Relaxed surfaces of CoAs4Ge2 (P-3m1)

Miller indices refer to the conventional cell with roughly a = 3.6 Å, c = 12.8 Å. A slab's termination, or an adsorbate's site, needn't be the most stable one. Unless it was free, the lattice is the bulk crystal's, which may come from another functional.

A (0001) slab with CH3 added as an adsorbate (As12CCo3Ge6H3), relaxed in RPBE with the first 15 atoms held:
25
Lattice="0 6.4108 0 -5.5519 3.2054 0 0 0 23.5087" pbc="T T F"
As -3.701 2.137 5.694
As 0 2.137 5.694
As -1.851 5.342 5.694
Ge -1.851 1.068 6.892
Ge -3.701 4.274 6.892
Ge 0 4.274 6.892
As -1.851 1.068 9.383
As -3.701 4.274 9.383
As 0 4.274 9.383
Co 0 0 10.504
Co -1.851 3.205 10.504
Co -3.701 6.411 10.504
As -3.701 2.137 11.625
As 0 2.137 11.625
As -1.851 5.342 11.625
Ge -0.132 2.214 14.147
Ge -1.718 5.418 14.147
Ge -3.702 8.395 14.147
As -3.701 4.274 15.057
As -1.851 1.068 15.488
As 0 4.274 15.488
C -3.701 4.274 17.057
H -2.82 3.723 17.403
H -4.618 3.786 17.403
H -3.665 5.312 17.403
